Relaxed structures: In0.3125Al0.1875Ga0.5Sb/In0.8125Ga0.1875Sb on In0.3125Ga0.6875Sb(001)

Each layer is strained to the substrate's lattice, and an alloy is one quasirandom cell.

Bulk In0.3125Al0.1875Ga0.5Sb, strained in its (001) plane (3 Al, 8 Ga, 5 In and 16 Sb atoms), relaxed in r2SCAN+rVV10:
32
Lattice="8.8247 0 0 0 8.8247 0 0 0 12.5083" pbc="T T T"
Ga 4.422 0.023 0.814
In 8.817 0.021 0.803
Ga 4.422 4.394 0.81
Ga 8.816 4.389 0.805
Sb 2.209 4.412 2.303
Sb 6.618 4.392 2.315
Sb 6.519 0.018 2.414
Sb 2.305 8.824 2.4
Ga 2.241 2.237 3.852
Ga 6.587 2.238 3.854
Ga 2.241 6.586 3.862
Al 6.587 6.587 3.866
Sb 8.816 2.207 5.282
Sb 0.011 6.62 5.316
Sb 4.425 2.299 5.39
Sb 4.403 6.516 5.425
In 4.427 0.014 7.013
In 8.809 0.02 7.011
Ga 4.422 4.388 7.004
In 8.809 4.395 7.008
Sb 2.305 4.323 8.575
Sb 6.512 4.411 8.638
Sb 2.205 0.099 8.69
Sb 6.618 8.82 8.756
Ga 2.244 2.248 10.217
Al 6.589 2.239 10.207
In 2.238 6.587 10.212
Al 6.579 6.581 10.214
Sb 0.012 2.31 11.675
Sb 4.408 2.211 11.78
Sb 8.741 6.514 11.757
Sb 4.489 6.621 11.863

Bulk In0.8125Ga0.1875Sb, strained in its (001) plane (In0.8125Ga0.1875Sb), relaxed in r2SCAN+rVV10:
{"group": "C2", "cell": {"a": 12.48, "b": 12.48, "c": 13.32, "beta": 90.0}, "sites": [["Ga", "2a", 0, 0.745, 0], ["Ga", "4c", 0.0002, 0.5026, 0.7523], ["In", "2a", 0, 0.2548, 0], ["In", "2b", 0, 0.2549, 0.5], ["In", "2b", 0, 0.7455, 0.5], ["In", "4c", 0.0007, 0.9973, 0.2479], ["In", "4c", 0.2454, 0.5002, 0.5002], ["In", "4c", 0.2461, 0.4996, 0.0001], ["In", "4c", 0.248, 0.7496, 0.7518], ["In", "4c", 0.2483, 0.7506, 0.2479], ["Sb", "4c", 0.1152, 0.6247, 0.8753], ["Sb", "4c", 0.1198, 0.62, 0.3682], ["Sb", "4c", 0.1199, 0.3804, 0.1317], ["Sb", "4c", 0.1203, 0.3815, 0.6337], ["Sb", "4c", 0.1206, 0.8685, 0.1161], ["Sb", "4c", 0.1251, 0.1255, 0.8769], ["Sb", "4c", 0.1256, 0.8744, 0.623], ["Sb", "4c", 0.126, 0.125, 0.3753]]}

A superlattice of the two layers (4 Al, 19 Ga, 25 In and 48 Sb atoms), relaxed in r2SCAN:
96
Lattice="8.8247 0 0 0 8.8247 0 0 0 38.7431" pbc="T T T"
In 8.811 8.797 0.747
Ga 4.427 4.435 0.755
Ga 8.808 4.437 0.751
Ga 4.428 8.8 0.766
Sb 2.208 4.442 2.256
Sb 6.616 4.423 2.277
Sb 2.303 8.798 2.354
Sb 6.521 8.817 2.376
Ga 2.239 2.238 3.793
Ga 6.588 2.239 3.798
Ga 2.241 6.587 3.852
Al 6.589 6.588 3.86
Sb 8.816 2.208 5.242
Sb 4.424 2.298 5.348
Sb 0.012 6.619 5.309
Sb 4.404 6.517 5.416
In 4.427 0.02 6.999
In 8.807 0.028 6.996
Ga 4.423 4.381 6.986
In 8.807 4.387 6.995
Sb 2.306 4.32 8.567
Sb 6.511 4.408 8.635
Sb 2.205 0.1 8.682
Sb 6.617 8.82 8.752
Ga 2.245 2.248 10.215
Al 6.589 2.237 10.209
In 2.24 6.586 10.215
Al 6.58 6.58 10.222
Sb 0.013 2.307 11.679
Sb 4.408 2.211 11.786
Sb 8.742 6.513 11.773
Sb 4.49 6.619 11.882
Ga 4.422 0.031 13.344
In 8.819 0.026 13.332
Ga 4.422 4.386 13.342
Ga 8.816 4.379 13.33
Sb 2.205 4.397 14.842
Sb 2.307 0.013 14.94
Sb 6.519 0.033 14.949
Sb 6.622 4.378 14.851
Ga 2.24 2.237 16.433
Ga 6.589 2.238 16.429
Ga 2.241 6.586 16.379
Al 6.591 6.589 16.378
Sb 0.008 6.631 17.829
Sb 8.813 2.194 17.886
Sb 4.41 6.513 17.934
Sb 4.43 2.312 17.988
Ga 4.433 4.438 19.587
In 8.805 4.436 19.555
In 4.43 8.803 19.559
In 8.799 8.8 19.605
Sb 2.292 4.418 21.13
Sb 6.535 4.5 21.219
Sb 2.225 0.001 21.252
Sb 6.588 8.722 21.339
In 6.582 2.237 22.889
In 2.251 2.251 22.893
In 2.237 6.58 22.898
Ga 6.574 6.572 22.898
Sb 0.004 2.211 24.539
Sb 8.728 6.599 24.454
Sb 4.496 6.528 24.569
Sb 4.417 2.302 24.656
Ga 4.434 4.436 26.215
In 8.816 4.429 26.215
In 4.426 8.806 26.218
In 8.808 8.796 26.213
Sb 2.306 4.428 27.804
Sb 6.529 4.415 27.828
Sb 6.608 0.001 27.943
Sb 2.214 8.818 27.92
In 2.251 2.25 29.593
In 6.58 2.248 29.594
In 2.249 6.582 29.589
In 6.578 6.581 29.591
Sb -0.001 6.597 31.238
Sb 8.815 2.226 31.261
Sb 4.429 2.298 31.383
Sb 4.415 6.538 31.359
In 8.793 8.809 32.946
Ga 4.435 4.434 32.96
In 8.8 4.426 32.981
In 4.433 8.816 32.99
Sb 2.312 4.415 34.525
Sb 2.189 0.006 34.636
Sb 6.51 4.496 34.621
Sb 6.625 8.727 34.733
In 2.246 2.248 36.285
In 6.582 2.235 36.288
In 2.234 6.584 36.281
Ga 6.574 6.575 36.291
Sb 8.732 6.51 37.847
Sb 0.003 2.311 37.943
Sb 4.49 6.619 37.956
Sb 4.412 2.202 38.051
